Relaxed structures: Hf(0001) on Sr-ended SrHfO3(101) (orthorhombic perovskite structure)

The metal film is strained to fit the substrate, and the learned potential PET-MAD placed it. DFT then relaxed the substrate's upper half and the film's two nearest planes, with the rest of the film rigid.

The substrate's slab alone (24 Hf, 72 O and 24 Sr atoms), relaxed in r2SCAN+rVV10:
120
Lattice="-8.1563 8.1393 0 -8.1563 -8.1393 0 0 0 32.0347" pbc="T T F"
O -6.122 -6.101 5.5
O -6.122 2.038 5.5
O -10.022 -2.032 5.634
O -10.022 6.107 5.634
O -12.189 -4.011 5.71
O -4.033 -4.011 5.71
O -12.189 -0.052 5.711
O -4.033 -0.052 5.711
Hf -6.05 -4.127 5.914
Hf -10.172 -4.036 5.939
Hf -10.172 -0.028 5.939
Hf -2.015 -0.028 5.939
Hf -14.206 0.064 5.914
Hf -6.05 0.064 5.914
Hf -6.05 4.012 5.914
Hf -10.172 4.103 5.939
O -8.111 -8.092 6.132
O -10.167 -6.102 6.118
O -8.111 -4.111 6.132
O -6.13 -2.032 6.062
O -8.111 0.047 6.132
O -10.167 2.037 6.118
O -8.111 4.029 6.132
O -6.13 6.108 6.062
Sr -12.261 -2.033 7.646
Sr -4.105 -2.033 7.646
Sr -8.143 -2.033 7.68
Sr -8.143 6.106 7.68
Sr -8.049 -6.101 7.773
O -5.843 -4.383 7.849
O -14 0.319 7.849
O -5.844 0.319 7.849
Sr -8.049 2.038 7.773
O -5.843 3.756 7.849
O -10.411 -3.78 7.866
O -10.41 -0.288 7.866
O -2.254 -0.288 7.866
Sr -12.064 2.037 7.86
Sr -3.907 2.037 7.86
O -10.411 4.36 7.866
O -9.921 -6.104 9.518
O -9.921 2.035 9.518
O -13.878 -2.034 9.631
O -5.722 -2.034 9.631
O -8.105 -3.754 9.659
O -8.106 -0.316 9.66
O -8.105 4.385 9.659
O -8.106 7.824 9.66
Hf -10.134 -4.076 9.923
Hf -6.074 -4.074 9.915
Hf -14.231 0.005 9.916
Hf -10.134 0.008 9.923
Hf -6.075 0.005 9.916
Hf -1.977 0.008 9.923
Hf -10.134 4.063 9.923
Hf -6.074 4.066 9.915
O -6.416 -6.104 10.115
O -6.416 2.035 10.115
O -10.372 -2.035 10.237
O -2.215 -2.035 10.237
O -12.185 0.301 10.154
O -4.029 0.302 10.154
O -12.185 3.768 10.154
O -4.029 3.768 10.154
Sr -12.3 -2.034 11.825
Sr -8.174 -2.035 11.783
Sr -4.144 -2.034 11.825
Sr -8.174 6.105 11.783
O -9.904 -4.384 11.933
O -6.29 -3.768 11.94
O -14.447 -0.301 11.941
O -6.291 -0.301 11.941
O -9.904 0.316 11.933
O -1.747 0.316 11.933
O -9.904 3.755 11.933
O -6.29 4.372 11.94
Sr -12.066 2.035 11.977
Sr -3.909 2.035 11.977
Sr -8.016 -6.104 12.051
Sr -8.016 2.035 12.051
O -9.741 -2.034 13.735
O -13.914 2.036 13.694
O -5.757 2.035 13.694
O -9.741 6.105 13.735
O -12.177 -3.692 13.787
O -4.02 -3.692 13.787
O -12.176 -0.376 13.787
O -4.02 -0.376 13.787
Hf -10.142 -4.082 14.013
Hf -6.056 -4.048 14.027
Hf -14.213 -0.021 14.027
Hf -10.142 0.013 14.013
Hf -6.056 -0.021 14.027
Hf -1.986 0.013 14.013
Hf -10.142 4.058 14.013
Hf -6.056 4.092 14.027
O -8.094 -7.766 14.178
O -8.094 -4.441 14.178
O -8.094 0.373 14.178
O -10.564 2.035 14.175
O -2.408 2.035 14.175
O -8.094 3.698 14.178
O -6.368 -2.034 14.372
O -6.368 6.105 14.372
Sr -12.159 -2.034 15.809
Sr -8.392 -2.034 15.838
Sr -4.003 -2.034 15.809
Sr -8.392 6.105 15.838
Sr -12.252 2.036 15.936
Sr -4.096 2.036 15.936
Sr -7.787 -6.104 15.951
O -5.875 -4.416 16.026
O -10.268 -3.737 16.007
O -10.268 -0.331 16.007
O -2.112 -0.331 16.007
O -14.031 0.348 16.026
O -5.875 0.348 16.026
Sr -7.787 2.035 15.951
O -5.875 3.724 16.026
O -10.268 4.402 16.007

The strained film alone (60 Hf atoms), relaxed in r2SCAN+rVV10:
60
Lattice="-8.1563 8.1393 0 -8.1563 -8.1393 0 0 0 32.0347" pbc="T T F"
Hf -8.289 -5.147 18.276
Hf -11.007 -3.519 18.276
Hf -5.57 -3.519 18.276
Hf -13.726 -1.891 18.276
Hf -8.289 -1.891 18.276
Hf -2.851 -1.891 18.276
Hf -11.007 -0.264 18.276
Hf -5.57 -0.263 18.276
Hf -13.726 1.364 18.276
Hf -8.289 1.364 18.276
Hf -2.851 1.364 18.276
Hf -11.007 2.992 18.276
Hf -5.57 2.992 18.276
Hf -8.289 4.62 18.276
Hf -8.289 7.876 18.276
Hf -9.121 -6.778 20.626
Hf -6.402 -5.15 20.626
Hf -9.121 -3.522 20.626
Hf -3.683 -3.522 20.626
Hf -11.84 -1.894 20.626
Hf -6.402 -1.894 20.626
Hf -14.558 -0.266 20.626
Hf -9.121 -0.266 20.626
Hf -3.683 -0.266 20.626
Hf -11.84 1.362 20.626
Hf -6.402 1.362 20.626
Hf -9.121 2.989 20.626
Hf -3.683 2.99 20.626
Hf -6.402 4.617 20.626
Hf -9.121 6.245 20.626
Hf -8.302 -5.151 23.25
Hf -11.021 -3.523 23.25
Hf -5.583 -3.523 23.25
Hf -13.739 -1.895 23.25
Hf -8.302 -1.895 23.25
Hf -2.864 -1.895 23.25
Hf -11.021 -0.267 23.25
Hf -5.583 -0.267 23.25
Hf -13.739 1.361 23.25
Hf -8.302 1.361 23.25
Hf -2.864 1.361 23.25
Hf -11.021 2.988 23.25
Hf -5.583 2.989 23.25
Hf -8.302 4.616 23.25
Hf -8.302 7.872 23.25
Hf -9.208 -6.779 25.764
Hf -6.49 -5.151 25.764
Hf -9.208 -3.523 25.764
Hf -3.771 -3.523 25.764
Hf -11.927 -1.895 25.764
Hf -6.49 -1.895 25.764
Hf -14.646 -0.267 25.764
Hf -9.208 -0.267 25.764
Hf -3.771 -0.267 25.764
Hf -11.927 1.361 25.764
Hf -6.49 1.361 25.764
Hf -9.208 2.989 25.764
Hf -3.771 2.989 25.764
Hf -6.49 4.616 25.764
Hf -9.208 6.244 25.764
